Relaxed surfaces of MgBeSe2 (I-42d)

Miller indices refer to the conventional cell with roughly a = 5.6 Å, c = 10.6 Å. A slab's termination, or an adsorbate's site, needn't be the most stable one. Unless it was free, the lattice is the bulk crystal's, which may come from another functional.

A (102) slab (12 Be, 12 Mg and 24 Se atoms), relaxed in r2SCAN+rVV10:
48
Lattice="5.6324 0 0 0 15.5096 0 0 0 24.3577" pbc="T T F"
Se 4.322 2.18 7.043
Se 4.512 5.792 7.192
Se 3.933 13.532 7.18
Se 4.125 9.372 7.411
Mg 5.326 11.533 7.724
Mg 5.369 15.506 7.674
Be 5.341 3.906 7.803
Be 5.338 7.661 7.873
Mg 2.913 1.877 9.145
Mg 2.881 5.741 9.142
Se 1.424 7.827 9.182
Be 2.862 9.577 9.228
Be 2.929 13.449 9.161
Se 1.239 3.797 9.338
Se 1.719 11.521 9.255
Se 1.541 15.228 9.422
Se 4.329 13.525 10.974
Se 4.552 1.713 11.146
Se 4.021 9.491 11.214
Be 0.098 15.29 11.193
Be 0.051 3.668 11.259
Se 4.241 5.403 11.335
Mg 0.036 7.525 11.317
Mg 0.112 11.397 11.271
Mg 2.852 1.635 13.041
Se 1.425 3.757 13.023
Be 2.867 5.492 13.099
Mg 2.929 13.272 13.086
Se 1.205 15.178 13.143
Se 1.736 7.446 13.212
Be 2.914 9.38 13.165
Se 1.513 11.144 13.384
Se 4.357 9.442 14.936
Se 4.055 5.362 15.02
Se 4.535 13.149 15.103
Be 0.046 15.093 15.13
Se 4.24 1.333 15.176
Mg 0.065 3.418 15.216
Mg 0.097 7.283 15.213
Be 0.113 11.22 15.197
Be 2.522 1.498 16.485
Be 2.525 5.254 16.555
Mg 2.509 13.137 16.634
Mg 2.553 9.163 16.683
Se 1.308 15.298 16.946
Se 1.696 3.368 17.166
Se 1.117 11.138 17.178
Se 1.506 6.979 17.314

A (110) slab (6 Be, 6 Mg and 12 Se atoms), relaxed in r2SCAN+rVV10:
24
Lattice="6.6539 0 0 -1.8862 6.381 0 0 0 24.646" pbc="T T F"
Se -0.909 5.433 7.057
Se 3.544 2.612 7.397
Mg 3.145 0.141 7.682
Be 5.504 3.444 7.793
Se 0.281 2.483 9.131
Be 2.457 3.142 9.269
Mg -1.85 6.317 9.252
Se 2.462 5.375 9.573
Se 3.385 2.188 11.126
Mg -0.889 3.123 11.342
Be 1.481 6.324 11.368
Se -0.679 5.68 11.468
Se 2.648 5.68 13.178
Mg 2.438 3.123 13.304
Be -1.846 6.324 13.278
Se 0.058 2.188 13.52
Se -0.865 5.375 15.073
Be -0.87 3.142 15.377
Mg 1.477 6.317 15.394
Se 3.608 2.483 15.515
Be 2.177 3.444 16.853
Mg 6.472 0.141 16.964
Se 0.217 2.612 17.249
Se 2.418 5.433 17.589

A (101) slab (12 Be, 12 Mg and 24 Se atoms), relaxed in r2SCAN+rVV10:
48
Lattice="5.6324 0 0 0 12.0571 0 0 0 29.2603" pbc="T T F"
Se 3.716 10.313 6.973
Mg 4.949 8.507 8.185
Mg 4.267 0.369 8.292
Se 4.01 6.203 8.463
Be 2.214 10.513 8.491
Se 1.364 0.439 8.574
Be 5.309 4.778 9.404
Se 4.563 2.741 9.547
Se 1.478 8.755 9.543
Be 2.761 6.948 10.139
Be 0.224 1.024 10.434
Se 1.371 5.266 10.663
Se 4.337 11.415 10.754
Mg 2.875 3.294 11.389
Mg 0.053 9.446 11.573
Se 3.945 7.592 12.03
Se 1.262 1.572 12.275
Mg 5.613 5.767 12.767
Mg 2.911 11.78 12.803
Se 4.236 3.765 13.543
Se 1.471 9.837 13.653
Be 2.863 8.098 13.956
Be 0.031 2.109 14.075
Se 1.719 6.266 14.565
Se 4.535 0.254 14.696
Be 2.848 4.411 15.186
Be 0.047 10.479 15.304
Se 4.287 8.74 15.608
Se 1.42 2.755 15.717
Mg 2.797 0.753 16.493
Mg 0.095 6.797 16.458
Se 4.078 4.948 16.985
Se 1.129 10.985 17.23
Mg 2.87 9.131 17.687
Mg 0.059 3.227 17.871
Se 1.521 7.162 18.506
Se 4.187 1.254 18.597
Be 3.041 5.496 18.826
Be 5.577 11.63 19.121
Se 1.747 3.779 19.713
Se 4.294 9.822 19.717
Be 2.493 1.742 19.856
Se 4.18 6.081 20.686
Se 1.194 0.318 20.798
Be 5.03 8.065 20.769
Mg 1.451 6.151 20.968
Mg 2.133 10.07 21.076
Se 0.899 8.264 22.288

A (103) slab (16 Be, 16 Mg and 32 Se atoms), relaxed in r2SCAN+rVV10 with the first 22 atoms held:
64
Lattice="10.379 0 0 3.0566 10.8422 0 0 0 26.3416" pbc="T T F"
Se 3.634 3.364 11.153
Se 5.163 8.786 11.153
Be 4.87 1.553 11.668
Be 6.399 6.974 11.668
Se 7.012 2.141 12.044
Se 8.541 7.562 12.044
Be 8.532 0.521 12.419
Be 10.06 5.942 12.419
Se 10.532 1.42 12.934
Se 12.06 6.841 12.934
Mg 3.342 4.91 13.171
Mg 4.87 10.331 13.171
Se 4.097 0.579 13.546
Se 5.626 6 13.546
Mg 7.003 3.878 13.922
Mg 8.532 9.299 13.922
Se 9.428 4.657 14.159
Se 10.957 10.078 14.159
Be 10.665 2.845 14.674
Be 12.193 8.267 14.674
Se 2.427 3.433 15.049
Se 3.956 8.855 15.049
Se 5.909 9.292 7.349
Se 4.259 3.246 7.386
Mg 3.068 1.033 7.546
Se 9.705 7.502 8.047
Se 8.358 2.177 8.115
Mg 7.197 7.297 8.187
Mg 5.957 1.787 8.445
Se 2.706 6.281 8.8
Be 10.976 6.08 9.032
Be 9.377 0.643 9.144
Se 1.134 0.883 9.148
Be 4.055 4.563 9.255
Be 5.635 9.982 9.399
Se 6.178 5.569 9.8
Se 4.712 0.124 9.936
Mg 7.937 3.721 10.142
Mg 9.453 8.993 10.083
Se 10.221 4.722 10.572
Se 11.733 10.05 10.589
Mg 2.787 7.861 10.786
Mg 1.236 2.638 10.964
Be 3.949 1.767 15.384
Be 5.4 7.204 15.463
Se 5.963 2.643 15.933
Se 7.47 8.101 15.901
Mg 7.606 0.679 16.333
Mg 9.108 6.178 16.265
Se 11.339 7.373 16.507
Se 9.955 1.824 16.583
Se 3.301 0.406 17.119
Mg 2.486 5.457 17.104
Be 6.269 4.403 17.177
Be 7.914 9.711 17.245
Mg 3.945 10.153 17.206
Se 4.91 6.037 17.263
Mg 1.952 2.396 17.559
Be 9.81 3.57 17.982
Be 11.427 8.936 18.089
Se 8.116 4.812 18.176
Se 9.672 10.217 18.268
Se 1.225 4.221 18.969
Se 2.731 9.431 19.157
